Relaxed structures: Sb3Pd on amorphous HfO2

The learned potential PET-MAD made the oxide and the electrode by melting and quenching. DFT then relaxed the atoms toward forces of 0.1 eV/Å.

A periodic stack of oxide and electrode (Hf42O84Pd12Sb36), relaxed in r2SCAN:
174
Lattice="10.5 0 0 0 10.5 0 0 0 27.7662" pbc="T T T"
Hf 3.6 5.826 -0.003
O 8.567 3.194 0.087
Hf 5.105 0.258 0.277
O 0.916 2.31 0.812
O 6.638 9.326 0.771
Hf 6.604 7.188 0.913
O 10.319 7.858 1.065
O 5.232 5.803 1.404
O 8.699 0.897 1.536
O 3.064 4.425 1.51
O 0.261 4.784 1.513
O 2.836 7.004 1.547
O 1.523 10.059 1.584
O 4.258 9.626 1.724
Hf 9.998 9.765 1.899
O 5.69 1.258 2.05
O 8.179 6.534 2.169
Hf 1.616 3.366 2.417
Hf 10.131 6.38 2.486
Hf 2.724 8.818 2.651
O 6.154 7.797 2.84
Hf 3.957 5.621 2.949
Hf 6.455 9.8 2.883
O 8.469 8.979 2.995
Hf 8.769 2.024 3.307
O 2.622 1.861 3.36
O 0.803 7.823 3.445
O 10.195 0.413 3.595
Hf 4.615 1.878 3.627
O 0.036 3.101 3.675
O 4.901 3.947 3.673
O 2.194 4.856 3.933
O 3.759 7.395 3.998
O 7.509 0.732 4.113
O 7.67 3.536 4.079
Hf 7.733 7.294 4.191
O 4.886 10.438 4.197
O 9.318 5.815 4.318
O 2.111 9.778 4.484
Hf 1.095 1.159 4.944
O 6.887 9.032 5.019
O 6.151 6.234 5.079
Hf 6.086 4.111 5.433
O 9.345 8.239 5.433
Hf 0.903 8.368 5.395
O 9.498 1.903 5.487
O 5.409 2.119 5.535
Hf 9.294 4.06 5.508
Hf 8.758 10.248 5.51
O 2.104 2.59 5.929
Hf 2.186 4.559 5.903
Hf 4.298 7.14 5.879
Hf 5.733 10.422 6.066
O 2.242 7.012 6.17
O 0.306 10.214 6.201
O 4.186 5.06 6.295
O 0.348 4.72 6.527
O 7.68 4.277 6.596
O 4.72 8.853 6.753
O 7.496 0.149 6.942
Sb 4.262 1.782 8.738
Sb 9.41 0.589 9.576
Sb 5.442 4.366 9.631
Sb 10.254 7.75 9.665
Sb 2.065 0.167 9.891
Sb 3.32 7.851 9.97
Sb 9.954 3.491 10.348
Sb 7.866 6.255 10.268
Sb 6.085 8.631 10.297
Sb 6.538 1.197 10.425
Pd 7.439 3.723 11.314
Pd 3.237 2.086 11.392
Pd 10.159 9.636 11.664
Pd 9.108 1.666 12.199
Sb 1.74 4.283 12.25
Pd 3.375 6.467 12.248
Pd 2.681 9.291 12.292
Sb 4.885 4.166 12.449
Sb 0.737 7.342 12.457
Sb 1.196 0.989 12.818
Pd 5.547 8.393 12.834
Sb 4.753 0.468 13.002
Sb 7.541 6.479 13.184
Sb 8.113 9.427 13.315
Sb 9.333 3.926 13.681
Sb 7.394 1.703 14.404
Pd 5.181 6.084 14.431
Pd 1.225 3.989 14.916
Sb 2.585 6.371 15.098
Sb 2.729 9.435 15.06
Sb 3.114 2.265 15.503
Pd 7.924 5.211 15.683
Sb 5.447 8.445 15.71
Sb 10.457 0.267 15.975
Sb 9.433 7.452 16
Pd 7.927 9.684 16.031
Sb 5.449 4.095 16.13
Pd 9.373 2.772 16.243
Sb 7.209 1.503 17.425
Sb 0.999 4.007 17.632
Sb 1.34 7.246 17.944
Sb 2.843 1.869 18.383
Sb 7.988 5.315 18.351
Sb 4.989 7.838 18.482
Sb 8.033 8.298 18.525
Sb 0.858 10.306 18.63
Sb 5.19 4.989 18.849
Sb 9.189 2.703 19.026
O 5.609 1.766 20.411
O 8.224 0.092 20.934
Hf 4.137 2.693 21.315
O 10.443 5.306 21.318
O 5.598 9.197 21.326
O 2.848 4.416 21.46
O 7.518 6.783 21.5
Hf 6.407 0.425 21.626
O 4.792 6.662 21.579
Hf 0.972 3.669 21.731
O 2.319 1.949 21.824
Hf 9.886 0.142 21.921
O 10.131 2.15 22.142
O 1.329 9.971 22.221
Hf 9.07 6.152 22.449
O 5.191 4.008 22.494
Hf 6.122 7.764 22.555
O 9.691 8.518 22.584
O 4.551 1.077 22.762
Hf 3.818 5.634 22.866
O 7.09 1.688 23.145
O 8.519 4.262 23.144
Hf 2.732 0.558 23.316
O 2.065 6.495 23.335
Hf 1.112 8.262 23.378
O 6.837 9.639 23.643
Hf 6.702 3.557 23.669
O 0.867 3.743 23.696
O 9.48 0.433 23.847
O 2.901 9.158 24.021
O 7.793 7.156 24.087
Hf 9.687 2.542 24.24
O 10.257 6.463 24.181
O 4.788 7.181 24.154
O 3.28 4.489 24.575
Hf 8.719 9.004 24.566
Hf 6.436 0.729 24.98
Hf 1.314 5.315 25.021
O 0.322 8.932 25.027
O 2.389 1.433 25.084
O 5.369 2.572 25.076
O 6.898 4.828 25.208
O 7.911 2.417 25.354
O 9.789 4.252 25.529
Hf 3.925 8.303 25.646
Hf 8.605 6.045 25.684
Hf 3.554 2.988 25.912
O 7.948 10.319 25.922
O 5.016 10.049 25.987
O 10.423 1.874 26.239
O 2.439 6.834 26.185
O 8.935 7.93 26.321
O 1.947 4.116 26.688
O 0.092 6.023 26.802
O 2.25 9.33 26.817
Hf 6.75 3.742 26.874
Hf 0.49 8.064 26.939
O 4.763 4.175 27.119
O 6.526 1.551 27.225
O 4.917 7.322 27.16
Hf 1.561 0.678 27.275
Hf 8.677 1.162 27.265
O 7.502 5.69 27.419
O 3.466 1.458 27.514
Hf 10.485 3.86 27.46
O 10.186 10.148 27.564

A periodic stack of oxide and electrode (Hf42O84Pd12Sb36), relaxed in r2SCAN:
174
Lattice="10.5 0 0 0 10.5 0 0 0 27.5149" pbc="T T T"
O 6.549 8.699 0.085
O 9.156 7.945 0.244
O 4.492 1.129 0.295
Hf 7.463 10.485 0.336
O 7.05 1.894 0.721
O 0.882 5.678 0.808
Hf 2.342 7.396 0.774
O 3.681 8.987 0.88
O 3.716 3.354 1.26
O 9.135 10.307 1.517
O 2.186 0.926 1.633
O 9.355 3.136 1.678
O 3.96 6.54 1.744
O 6.739 6.72 1.714
Hf 5.339 8.262 1.738
Hf 0.132 1.309 1.822
O 5.978 3.941 1.825
O 1.214 8.37 2.018
Hf 9.776 8.361 2.25
O 6.402 9.989 2.152
Hf 3.969 1.485 2.254
Hf 0.05 4.729 2.457
O 9.234 6.334 2.532
Hf 7.448 2.814 2.588
Hf 4.072 4.729 2.662
O 0.8 2.824 3.092
O 2.086 5.11 3.222
O 0.328 0.077 3.494
O 5.864 1.586 3.599
Hf 7.361 6.436 3.633
O 3.588 10.493 3.627
O 8.277 8.487 3.724
O 8.476 1.39 3.786
O 3.557 2.851 3.831
O 8.009 4.371 3.828
O 5.726 7.962 3.845
Hf 7.128 10.324 4.068
O 5.395 5.229 4.187
O 0.32 7.917 4.213
O 0.112 4.938 4.613
Hf 1.912 9.638 4.551
O 2.925 7.8 4.681
Hf 1.748 3.313 4.778
Hf 1.521 6.366 5.149
Hf 10.004 0.925 5.2
Hf 4.25 1.147 5.322
O 1.89 1.379 5.288
O 8.378 6.486 5.425
O 5.769 10.177 5.52
Hf 4.667 8.338 5.553
Hf 8.767 4.45 5.745
Hf 9.526 8.235 5.731
O 8.524 10.125 5.676
O 2.742 4.851 5.811
O 10.022 2.808 5.878
O 0.473 9.786 6.023
Hf 5.018 4.721 6.092
O 3.36 9.878 6.119
O 4.519 2.75 6.385
O 6.93 4.257 6.403
O 4.974 6.725 6.601
O 0.408 6.998 6.61
Sb 1.764 0.238 8.577
Sb 8.14 7.692 8.586
Sb 9.081 4.997 8.831
Sb 2.617 8.045 9.543
Sb 6.758 0.934 9.623
Sb 9.866 1.291 9.834
Sb 6.557 3.983 9.905
Sb 3.473 4.341 9.88
Sb 3.82 1.143 10.206
Sb 5.616 8.097 10.223
Sb 9.685 8.858 10.619
Sb 0.577 4.813 10.775
Pd 1.458 0.693 11.419
Pd 5.24 5.586 11.644
Pd 1.169 7.284 11.601
Pd 7.257 9.729 11.778
Pd 3.335 9.216 11.854
Pd 7.016 2.366 12.067
Pd 10.018 2.688 12.093
Pd 4.024 2.793 12.231
Sb 7.395 7.068 12.49
Sb 3.436 6.89 13.1
Sb 5.307 0.461 13.362
Sb 8.816 0.651 13.455
Sb 8.515 4.301 13.497
Sb 1.736 2.528 13.589
Sb 5.552 3.945 13.931
Sb 10.374 7.175 13.909
Sb 1.787 10.061 14.007
Pd 4.074 8.915 14.739
Sb 1.811 5.261 14.914
Sb 6.211 7.33 15.003
Pd 10.016 9.48 15.213
Sb 9.206 2.461 15.72
Pd 1.116 1.394 15.983
Pd 6.651 4.987 16.071
Sb 5.518 0.796 16.323
Sb 7.617 9.233 16.492
Sb 3.472 7.8 17.135
Sb 9.048 5.435 17.633
Sb 7.131 3.048 17.813
Sb 2.188 5.244 17.804
Sb 10.451 8.899 17.798
Sb 2.981 1.319 17.911
Sb 5.188 5.614 18.181
Sb 10.331 1.255 18.308
Sb 7.968 7.74 18.976
Sb 2.421 9.263 19.281
O 6.784 10.264 20.73
O 8.71 2.737 20.834
O 1.73 2.492 20.915
Hf 3.537 1.845 21.212
O 5.489 2.507 21.19
O 4.586 7.926 21.246
O 0.327 0.179 21.491
Hf 7.278 1.485 21.576
O 4.912 5.095 21.579
O 2.078 5.949 21.61
O 3.727 0.007 21.673
O 7.491 6.354 21.651
Hf 8.361 4.606 21.797
Hf 0.036 2.154 21.86
O 10.313 4.422 21.903
Hf 5.433 9.54 21.954
O 9.792 7.531 22.247
Hf 3.777 6.525 22.33
Hf 0.589 6.04 22.848
Hf 0.113 9.324 22.849
Hf 5.25 3.801 22.927
O 8.803 1.125 22.952
O 7.289 3.366 22.999
O 3.639 2.488 23.099
O 1.741 8.055 23.131
O 6.198 0.705 23.169
Hf 7.96 7.325 23.356
O 6.225 8.481 23.545
O 0.837 2.255 23.709
O 8.795 5.446 23.741
O 3.667 4.841 23.84
O 8.891 9.096 23.942
O 6.128 5.313 24.261
O 4.037 7.323 24.343
O 1.254 4.974 24.399
Hf 7.506 1.135 24.666
Hf 2.45 3.24 24.652
O 0.645 9.934 24.765
Hf 2.26 8.162 25.096
O 8.926 2.624 25.219
Hf 7.721 4.252 25.175
O 0.225 7.181 25.155
O 6.349 2.651 25.437
O 7.76 7.608 25.521
Hf 5.575 8.711 25.519
Hf 0.142 1.528 25.575
Hf 4.538 5.592 25.561
O 2.365 1.437 25.684
O 3.71 9.499 25.701
Hf 9.659 8.754 25.884
O 6.438 10.47 25.92
O 3.911 3.761 26.142
O 8.89 0.2 26.166
O 0.831 3.405 26.242
Hf 0.48 5.345 26.313
O 2.549 6.456 26.369
O 8.938 5.306 26.544
O 5.345 7.041 26.663
O 6.419 4.817 26.793
O 1.463 8.822 26.924
Hf 2.634 0.168 27.203
Hf 7.432 6.658 27.305
O 0.564 0.861 27.42
Hf 5.383 3.034 27.434

A periodic stack of oxide and electrode (Hf42O84Pd12Sb36), relaxed in r2SCAN:
174
Lattice="10.5 0 0 0 10.5 0 0 0 27.4128" pbc="T T T"
Hf 9.019 6.811 0.106
Hf 2.851 9.588 0.056
O 1.127 0.245 0.248
Hf 1.533 4.134 0.457
O 8.076 2.705 0.553
Hf 6.245 9.224 0.593
O 7.858 5.353 1.086
O 10.406 5.584 1.051
O 5.003 2.376 1.237
O 0.176 2.819 1.208
O 7.606 7.767 1.228
O 2.444 5.781 1.37
O 4.939 5.69 1.45
O 10.005 8.296 1.502
O 4.358 10.179 1.498
Hf 6.868 1.55 1.641
Hf 0.114 0.909 1.795
Hf 9.069 3.987 1.946
O 7.694 10.192 1.88
O 2.255 8.933 2.021
O 2.808 3.447 2.065
Hf 1.143 7.257 2.061
O 5.573 8.15 2.324
Hf 6.622 6.297 2.399
O 1.796 1.029 2.695
Hf 3.814 1.866 2.937
O 8.743 1.998 2.897
Hf 8.692 8.905 3.048
Hf 3.647 5.069 3.062
Hf 3.973 8.858 3.2
O 5.798 1.126 3.384
O 7.547 4.535 3.393
O 10.286 4.43 3.541
O 2.903 7.063 3.538
O 10.204 10.313 3.539
O 8.028 7.187 3.761
O 0.185 7.133 3.852
O 4.669 3.426 4.049
O 5.345 5.942 4.087
O 3.669 0.108 4.195
Hf 1.523 0.301 4.628
O 2.383 2.276 4.736
O 2.391 4.863 4.719
Hf 9.194 5.733 4.733
O 7.803 10.125 4.697
Hf 8.771 1.416 4.831
O 5.267 8.681 5.045
Hf 5.699 0.273 5.207
Hf 6.724 3.972 5.202
Hf 1.828 6.902 5.347
O 1.75 8.962 5.312
Hf 0.752 3.604 5.438
O 8.971 3.583 5.496
O 0.138 1.492 5.585
O 6.992 1.973 5.587
O 7.436 5.761 5.878
Hf 5.402 6.767 5.922
O 0.251 5.689 6.023
Hf 3.662 3.23 6.116
O 4.537 1.477 6.311
O 5.192 4.575 6.396
O 3.519 6.834 6.401
O 1.908 3.51 7.008
Sb 5.045 9.662 8.471
Sb 2.017 9.093 8.814
Sb 7.91 0.832 8.864
Sb 6.565 7.282 8.92
Sb 9.245 8.71 9.1
Sb 9.684 5.339 9.252
Sb 4.581 2.937 9.388
Sb 10.325 2.379 9.469
Pd 5.758 0.782 10.509
Pd 1.054 0.298 10.611
Sb 4.438 5.123 11.172
Pd 8.375 1.848 11.268
Sb 1.189 5.191 11.371
Sb 3.179 1.642 11.452
Sb 8.126 4.52 11.546
Sb 5.167 8.947 11.522
Pd 6.584 6.724 11.647
Sb 2.284 8.671 11.604
Sb 9.024 8.049 11.973
Pd 0.661 2.682 12.097
Sb 10.03 0.453 12.982
Sb 6.681 0.864 13.103
Pd 0.848 7.152 13.159
Pd 9.944 4.724 13.552
Sb 4.715 4.109 13.894
Pd 8.218 9.429 14.215
Sb 6.108 7.846 14.273
Pd 7.126 5.398 14.412
Sb 1.722 3.045 14.474
Sb 8.31 2.97 14.719
Sb 3.603 0.629 14.765
Sb 2.885 6.309 14.767
Sb 9.37 6.829 15.069
Sb 1.202 9.157 15.099
Pd 5.786 2.067 15.345
Pd 4.02 8.601 15.828
Pd 1.003 4.863 16.304
Sb 7.904 10.1 16.791
Sb 10.376 2.245 17.061
Sb 6.89 5.606 17.147
Sb 4.071 1.781 17.509
Sb 7.248 2.473 17.643
Sb 3.154 6.174 17.651
Sb 9.84 6.209 17.913
Sb 5.987 8.345 17.92
Sb 0.029 9.161 17.86
Sb 3.151 9.4 18.187
Sb 2.03 3.539 18.481
O 3.901 7.157 20.825
O 4.481 3.674 20.882
O 1.073 5.716 21.01
O 0.777 9.098 21.03
O 6.612 5.589 21.161
O 1.018 1.991 21.361
O 9.014 7.404 21.447
O 6.164 9.167 21.62
Hf 4.562 5.537 21.684
O 6.761 2.303 21.932
Hf 1.079 3.895 21.864
Hf 0.459 7.345 21.946
O 9.004 0.339 22.114
Hf 7.221 7.391 22.061
Hf 0.544 0.182 22.191
Hf 3.893 8.581 22.249
Hf 7.632 4.125 22.252
O 9.593 4.167 22.255
O 2.814 10.305 22.361
Hf 7.075 0.317 22.537
Hf 4.749 2.724 22.59
O 3.041 4.534 22.785
O 5.071 0.844 23.144
O 5.232 7.007 23.118
O 2.25 7.768 23.089
O 5.68 4.306 23.363
O 7.766 5.797 23.528
O 0.212 6.335 23.836
O 7.395 8.516 23.783
O 10.439 9.073 23.755
O 0.98 3.618 23.872
O 1.28 1.02 24.056
O 4.391 9.163 24.23
Hf 3.296 0.405 24.266
O 8.055 3.383 24.272
O 7.583 0.513 24.492
O 3.72 2.581 24.511
Hf 9.838 4.63 24.568
Hf 2.574 4.385 24.815
Hf 1.356 7.691 25.027
Hf 5.734 7.977 24.961
Hf 8.87 9.275 25.008
Hf 6.776 4.835 25.118
O 3.03 6.367 25.197
O 2.072 9.577 25.483
O 9.834 2.76 25.807
Hf 0.654 1.285 25.891
Hf 7.953 1.901 25.936
O 5.584 6.184 25.941
O 6.143 3.092 25.989
O 0.945 4.967 26.048
O 8.53 5.453 26.005
O 9.967 7.875 26.053
O 9.365 0.309 26.282
O 3.874 0.574 26.339
O 7.229 8.588 26.281
O 2.083 2.559 26.607
Hf 4.38 2.444 26.728
O 3.574 4.385 26.76
O 4.638 8.351 26.924
O 6.569 0.664 27.25
Hf 3.801 6.398 27.165
O 2.079 7.662 27.2

A periodic stack of oxide and electrode (Hf42O84Pd12Sb36), relaxed in r2SCAN:
174
Lattice="10.5 0 0 0 10.5 0 0 0 27.3957" pbc="T T T"
O 9.724 0.335 0.044
O 9.155 8.34 0.144
Hf 5.721 4.478 0.232
O 4.946 0.514 0.284
Hf 3.41 7.171 0.398
Hf 3.358 2.028 0.472
Hf 7.474 7.203 0.714
O 1.418 1.411 0.782
O 9.247 6.031 1.092
O 7.362 10.298 1.094
O 9.157 2.877 1.156
O 1.627 6.557 1.34
O 3.267 9.006 1.382
O 4.127 5.602 1.591
O 5.584 7.774 1.561
Hf 7.305 1.878 1.654
O 5.431 2.946 1.688
O 6.88 5.42 1.845
O 0.811 9.522 1.8
Hf 5.21 9.846 1.866
O 2.88 3.416 2.002
Hf 9.318 9.604 2.016
O 3.54 0.953 2.4
Hf 9.012 4.541 2.362
O 8.066 8.048 2.565
Hf 2.159 5.24 2.719
O 0.406 4.004 2.922
O 8.836 0.775 2.952
O 6.041 0.892 3.095
O 7.691 3.193 3.143
Hf 2.295 10.008 3.13
Hf 5.408 5.987 3.172
Hf 4.279 2.709 3.42
O 4.431 9.48 3.786
O 3.511 6.347 3.987
O 1.236 0.96 4.09
O 9.817 9.08 4.126
O 8.614 5.464 4.223
O 5.602 4.268 4.259
O 0.976 6.055 4.344
Hf 0.899 2.84 4.51
O 2.739 3.872 4.457
Hf 7.974 7.864 4.53
O 6.009 7.281 4.597
O 2.178 8.805 4.87
Hf 8.984 0.566 4.982
O 9.469 2.606 5.017
Hf 5.635 0.327 5.108
O 4.296 1.73 5.131
Hf 7.458 3.554 5.126
O 7.438 9.671 5.073
Hf 4.136 8.087 5.378
O 7.188 1.639 5.646
Hf 2.324 5.548 5.774
Hf 9.838 5.483 5.943
Hf 0.41 8.552 5.876
O 9.145 7.414 6.07
O 0.866 4.085 6.212
O 4.919 9.51 6.423
O 10.152 10.294 6.409
O 8.241 4.548 6.652
O 3.692 6.663 6.657
O 0.903 6.675 6.777
Sb 6.361 7.253 8.46
Sb 1.519 1.479 8.601
Sb 1.881 9.145 8.759
Sb 8.585 9.038 9.063
Sb 6.629 0.901 9.556
Sb 4.692 9.121 9.819
Sb 6.621 4.673 9.931
Sb 9.592 2.14 10.224
Sb 3.589 2.398 10.318
Sb 9.714 5.17 10.355
Pd 7.724 6.972 10.808
Sb 2.498 4.951 11.117
Pd 1.389 0.983 11.356
Sb 1.535 8.652 11.666
Pd 5.055 0.85 11.945
Sb 9.098 9.048 11.902
Pd 7.911 0.989 11.998
Sb 5.155 6.237 12.133
Pd 0.314 3.488 12.291
Pd 4.185 8.737 12.442
Sb 6.436 3.12 12.73
Sb 8.796 4.95 13.221
Sb 2.932 0.588 13.493
Sb 6.535 9.707 13.585
Sb 10.127 1.214 13.66
Pd 8.247 7.528 13.97
Sb 1.898 4.571 14.147
Sb 0.602 7.224 14.263
Pd 7.623 1.621 14.773
Sb 3.322 8.111 14.874
Sb 6.038 6.426 14.974
Pd 10.056 3.433 15.125
Sb 5.709 3.541 15.618
Sb 5.557 0.401 16.229
Pd 2.884 10.413 16.154
Sb 9.149 8.086 16.494
Pd 5.219 8.098 16.903
Sb 8.898 1.813 17.118
Sb 9.417 5.081 17.186
Pd 1.093 2.052 17.253
Sb 2.915 4.316 17.365
Sb 0.583 9.978 17.645
Sb 6.912 4.011 18.2
Sb 7.156 9.458 18.158
Sb 3.522 1.527 18.361
Sb 3.214 8.896 18.473
Sb 4.629 6.169 18.664
Sb 0.734 3.91 19.114
O 9.284 1.416 20.093
O 0.311 8.705 20.574
Hf 0.023 0.089 20.897
O 5.82 2.088 21.203
Hf 7.756 1.932 21.366
O 8.065 3.828 21.365
O 1.877 6.048 21.532
O 3.964 8.146 21.548
O 5.951 5.742 21.698
O 3.468 4.12 21.794
Hf 4.066 6.192 21.845
O 6.462 9.783 21.8
Hf 0.24 7.212 21.876
O 8.63 7.425 21.878
O 3.442 0.85 22.091
O 9.013 10.415 22.161
Hf 7.799 5.526 22.43
Hf 1.474 4.197 22.469
Hf 4.601 9.721 22.497
O 0.904 0.657 22.639
Hf 4.536 2.584 22.598
O 10.036 5.36 22.593
Hf 7.691 8.861 23.023
O 7.831 1.796 23.392
O 0.048 2.991 23.351
O 0.889 8.039 23.455
Hf 9.756 1.098 23.862
O 2.725 2.873 23.872
O 3.991 6.496 23.917
O 7.134 6.979 23.852
Hf 2.422 0.827 24.077
O 5.459 3.551 24.117
O 3.104 9.383 24.059
O 4.623 0.973 24.182
O 7.977 4.461 24.225
O 1.597 5.156 24.18
O 5.758 9.014 24.161
O 8.774 9.768 24.587
Hf 9.909 4.602 24.682
Hf 2.31 7.56 24.704
Hf 7.043 2.728 25.05
O 0.688 0.693 25.318
O 9.904 6.532 25.263
Hf 5.742 7.062 25.264
O 9.227 2.442 25.495
Hf 3.127 4.348 25.466
Hf 4.91 10.211 25.729
O 6.761 0.749 25.776
O 4.098 8.217 26.132
O 2.971 0.461 26.229
O 2.209 6.1 26.326
O 4.557 5.683 26.387
O 1.35 8.324 26.436
O 6.667 8.516 26.539
Hf 8.127 9.93 26.458
O 1.985 3.166 26.562
O 4.444 3.203 26.622
O 6.927 5.946 26.645
O 10.395 4.519 26.695
Hf 0.001 2.529 27.108
O 7.061 3.097 27.101
Hf 0.139 6.582 27.051
Hf 1.218 10.183 27.143

A periodic stack of oxide and electrode (Hf42O84Pd12Sb36), relaxed in r2SCAN:
174
Lattice="10.5 0 0 0 10.5 0 0 0 27.7129" pbc="T T T"
Hf 5.818 4.16 0.06
Hf 2.058 5.077 0.067
Hf 0.998 1.583 0.287
O 7.731 5.421 0.622
Hf 10.21 8.773 0.619
O 9.563 2.288 0.725
Hf 7.641 1.405 0.797
O 5.67 2.283 1.011
O 1.124 10.221 1.128
O 10.374 4.871 1.33
O 8.879 10.131 1.334
O 1.281 7.792 1.556
O 6.679 7.502 1.713
O 3.837 9.649 1.753
O 2.285 5.503 1.95
O 6.518 10.382 1.855
O 5.517 4.846 1.965
O 9.358 7.581 2.061
O 1.175 2.447 2.156
O 7.729 3.142 2.212
Hf 9.745 3.328 2.673
Hf 7.302 5.654 2.689
Hf 0.605 6.223 2.769
Hf 7.865 8.898 2.756
Hf 2.09 9.258 2.785
O 3.886 1.581 2.987
Hf 5.485 3.076 3.015
Hf 5.105 10.486 3.27
O 9.187 5.201 3.534
O 1.328 0.344 3.794
Hf 2.212 2.409 3.833
O 0.961 4.17 4.027
O 7.602 7.054 4.144
O 1.202 7.814 4.1
O 6.246 1.585 4.183
O 9.255 2.162 4.202
O 3.697 9.302 4.22
O 3.903 3.655 4.278
O 6.706 4.325 4.329
O 6.361 9.267 4.347
O 8.981 9.691 4.257
Hf 10.248 0.607 5.078
O 4.984 6.345 5.434
O 1.159 2.135 5.626
Hf 7.469 2.648 5.561
Hf 8.555 5.982 5.589
Hf 4.554 8.209 5.708
O 0.078 6.031 5.822
Hf 4.497 4.532 5.979
Hf 7.679 9.396 5.98
Hf 0.705 4.083 6.082
Hf 0.864 7.927 6.109
O 8.957 3.996 6.16
O 8.257 0.825 6.252
O 8.885 7.838 6.367
O 0.317 9.777 6.418
O 2.563 4.535 6.491
O 2.781 7.986 6.518
O 5.908 3.247 6.631
O 5.947 8.969 6.889
Sb 1.866 10.104 8.716
Sb 7.593 6.164 8.79
Sb 4.721 5.78 8.99
Sb 1.156 7.198 9.156
Sb 3.384 2.625 9.269
Sb 0.518 3.402 9.277
Sb 8.708 10.135 9.426
Sb 5.091 8.97 10.067
Pd 0.31 0.926 10.293
Sb 7.091 3.713 10.31
Pd 9.193 7.674 10.392
Pd 3.336 7.002 10.781
Pd 3.256 0.212 10.938
Pd 4.555 4.226 11.14
Sb 10.193 5.362 11.398
Pd 2.071 2.805 11.542
Sb 0.88 8.991 11.508
Pd 8.924 10.07 12.052
Sb 7.098 8.113 12.208
Pd 8.48 3.837 12.628
Sb 2.371 5.247 12.613
Sb 4.271 1.946 12.658
Sb 10.412 1.988 12.749
Sb 3.901 8.806 12.759
Sb 7.227 1.49 12.949
Sb 6.203 5.171 13.03
Sb 9.654 10.375 14.644
Sb 9.637 4.557 14.97
Pd 7.014 3.604 15.111
Sb 6.266 9.108 15.123
Pd 3.751 9.866 15.444
Sb 4.865 1.913 15.494
Pd 7.428 0.892 15.601
Sb 2.103 3.77 15.835
Sb 2.91 7.246 15.842
Sb 1.515 0.721 16.018
Sb 9.799 7.346 15.956
Sb 8.585 3.027 17.316
Sb 7.114 7.484 17.364
Pd 1.14 7.425 17.881
Sb 5.95 3.953 18.122
Sb 3.694 9.971 18.103
Sb 7.918 10.332 18.086
Sb 1.839 4.79 18.51
Sb 9.539 5.783 18.522
Sb 3.825 7.134 18.558
Sb 0.716 10.13 18.58
Sb 5.608 1.179 19.216
O 6.597 4.603 19.863
O 2.56 2.292 21.014
O 0.205 6.628 21.239
O 9.064 4.282 21.433
O 10.116 0.031 21.649
Hf 1.633 0.636 21.617
O 1.795 9.035 21.568
O 7.344 1.991 21.726
Hf 7.123 4.093 21.694
O 4.984 7.737 21.688
O 8.403 8.462 21.7
O 3.71 0.139 21.892
Hf 10.369 8.396 21.949
O 6.399 10.066 21.922
O 5.071 3.363 22
Hf 0.21 4.916 22.181
Hf 5.385 1.291 22.389
Hf 8.259 0.303 22.468
Hf 3.129 3.362 22.536
O 2.349 5.211 22.463
Hf 3.616 8.754 22.507
O 6.897 5.998 22.733
Hf 6.696 8.083 22.713
O 0.852 2.947 22.769
O 1.491 0.461 23.665
O 3.944 1.958 23.831
O 7.365 3.809 23.823
O 9.164 1.384 23.987
O 0.21 5.757 24.017
O 10.457 8.423 23.967
O 7.871 9.398 24.002
O 6.564 1.072 24.067
O 4.885 9.167 24.116
O 2.598 7.87 24.152
O 4.373 5.907 24.313
Hf 2.283 5.72 24.463
Hf 0.412 2.138 24.559
Hf 6.387 5.409 24.637
O 2.408 3.697 24.799
O 6.455 7.511 24.898
Hf 1.394 9.484 25.114
Hf 7.7 2.411 25.187
Hf 6.532 9.925 25.375
O 9.568 3.287 25.525
Hf 9.726 7.065 25.469
O 5.657 3.542 25.65
Hf 4.342 7.598 25.59
Hf 3.924 2.528 25.813
O 8.166 5.742 25.821
O 0.662 0.713 26.092
O 5.067 0.819 26.154
O 3.063 9.221 26.305
O 2.793 6.381 26.366
O 0.482 8.396 26.47
O 7.652 0.665 26.574
O 0.192 5.845 26.696
O 5.534 6.019 26.735
O 8.601 8.185 26.904
O 5.57 8.786 26.965
O 7.577 3.18 27.139
O 1.039 3.438 27.171
Hf 9.397 4.319 27.282
O 2.949 1.424 27.361
O 3.77 3.98 27.411
Hf 7.009 7.176 27.48
Hf 4.097 10.288 27.577
